Relaxed crystal structures

NaCr(SO4)2 (C2/m), relaxed in r2SCAN+U:
{"group": "C2/m", "cell": {"a": 7.952, "b": 5.151, "c": 7.053, "beta": 91.77}, "sites": [["Na", "2a", 0, 0, 0], ["Cr", "2c", 0, 0, 0.5], ["S", "4i", 0.3615, 0, 0.7188], ["O", "4i", 0.2423, 0, 0.5538], ["O", "4i", 0.2849, 0, 0.9008], ["O", "8j", 0.0282, 0.2649, 0.2974]]}

Na2CrO3 (Cmcm), relaxed in r2SCAN+U:
{"group": "Cmcm", "cell": {"a": 10.442, "b": 6.055, "c": 5.424}, "sites": [["Na", "8g", 0.1575, 0.2824, 0.75], ["Cr", "4c", 0, 0.1961, 0.25], ["O", "8g", 0.1391, 0.3457, 0.25], ["O", "4a", 0, 0, 0]]}

NaCrO(SO4) (C2/c), relaxed in r2SCAN+U:
{"group": "C2/c", "cell": {"a": 6.625, "b": 8.511, "c": 6.959, "beta": 114.91}, "sites": [["Na", "4e", 0, 0.1724, 0.25], ["Cr", "4b", 0.5, 0, 0.5], ["S", "4e", 0, 0.1801, 0.75], ["O", "4e", 0.5, 0.0727, 0.75], ["O", "8f", 0.1709, 0.0767, 0.9055], ["O", "8f", 0.401, 0.2211, 0.364]]}

Cr2O3(SO4)2 (P-1), relaxed in r2SCAN+U:
{"group": "P-1", "cell": {"a": 5.001, "b": 5.388, "c": 7.409, "alpha": 100.89, "beta": 102.87, "gamma": 108.28}, "sites": [["Cr", "2i", 0.1476, 0.1466, 0.2477], ["S", "2i", 0.4151, 0.2701, 0.7041], ["O", "1a", 0, 0, 0], ["O", "2i", 0.0248, 0.6775, 0.6948], ["O", "2i", 0.1005, 0.1811, 0.7032], ["O", "2i", 0.4237, 0.8694, 0.1956], ["O", "2i", 0.4264, 0.2264, 0.5016], ["O", "2i", 0.4586, 0.4305, 0.1999]]}

NaCrO2(SO4) (P21/m), relaxed in r2SCAN+U:
{"group": "P2_1/m", "cell": {"a": 5.333, "b": 5.19, "c": 7.681, "beta": 103.95}, "sites": [["Na", "2e", 0.7535, 0.25, 0.4916], ["Cr", "2e", 0.1668, 0.25, 0.1308], ["S", "2e", 0.5781, 0.75, 0.2212], ["O", "2a", 0, 0, 0], ["O", "2e", 1.0486, 0.25, 0.2985], ["O", "4f", 0.4435, 0.5176, 0.274], ["O", "2e", 0.5573, 0.75, 0.0279], ["O", "2e", 0.8413, 0.75, 0.33]]}

CrO(SO4) (Cm), relaxed in r2SCAN+U:
{"group": "Cm", "cell": {"a": 10.915, "b": 6.267, "c": 5.018, "beta": 90.92}, "sites": [["Cr", "2a", 0, 0, 0], ["Cr", "2a", 0.2158, 0, 0.5167], ["S", "2a", 0.4153, 0, 0.0419], ["S", "2a", 0.7881, 0, 0.5396], ["O", "2a", 0.0697, 0, 0.7124], ["O", "2a", 0.1145, 0, 0.2151], ["O", "2a", 0.3079, 0, 0.8609], ["O", "2a", 0.3725, 0, 0.32], ["O", "2a", 0.837, 0, 0.8193], ["O", "2a", 0.8856, 0, 0.3459], ["O", "4b", 0.2067, 0.3134, 0.5069], ["O", "4b", 0.495, 0.185, 0.9949]]}

NaCrO2(SO4) (C2/m), relaxed in r2SCAN+U:
{"group": "C2/m", "cell": {"a": 6.902, "b": 14.986, "c": 4.485, "beta": 103.92}, "sites": [["Na", "4h", 0.5, 0.3129, 0.5], ["Cr", "4i", 0.1929, 0, 0.9635], ["S", "4g", 0.5, 0.1488, 0], ["O", "4g", 0, 0.0784, 0], ["O", "4i", 0.207, 0, 0.6229], ["O", "8j", 0.3823, 0.0884, 0.1619], ["O", "8j", 0.3658, 0.2013, 0.7662]]}

NaCrO2(SO4) (Ama2), relaxed in r2SCAN+U:
{"group": "Ama2", "cell": {"a": 6.593, "b": 15.605, "c": 4.781}, "sites": [["Na", "4b", 0.25, 0.1871, 0], ["Cr", "4a", 0, 0, 0.066], ["S", "4b", 0.25, 0.332, 0.5893], ["O", "4a", 0, 0, 0.3885], ["O", "4b", 0.25, 0.0295, 0.9435], ["O", "4b", 0.25, 0.2478, 0.4613], ["O", "4b", 0.25, 0.3302, 0.8912], ["O", "8c", 0.0643, 0.3804, 0.4856]]}

NaCrO2(SO4) (Ama2), relaxed in r2SCAN+U:
{"group": "Ama2", "cell": {"a": 5.023, "b": 20.222, "c": 4.793}, "sites": [["Na", "4b", 0.25, 0.2348, 0.95], ["Cr", "4b", 0.25, 0.0563, 0.0243], ["S", "4b", 0.25, 0.8416, 0.0341], ["O", "4a", 0, 0, 0.9278], ["O", "4b", 0.25, 0.062, 0.3445], ["O", "8c", 0.5023, 0.1291, 0.911], ["O", "4b", 0.25, 0.771, 0.943], ["O", "4b", 0.25, 0.8467, 0.3349]]}

Cr3O4 (P-1), relaxed in r2SCAN+U:
{"group": "P-1", "cell": {"a": 2.977, "b": 5.674, "c": 5.535, "alpha": 89.82, "beta": 70.21, "gamma": 61.55}, "sites": [["Cr", "1a", 0, 0, 0], ["Cr", "1c", 0, 0.5, 0], ["Cr", "1b", 0, 0, 0.5], ["O", "2i", 0.1812, 0.1972, 0.2081], ["O", "2i", 0.1855, 0.711, 0.2052]]}
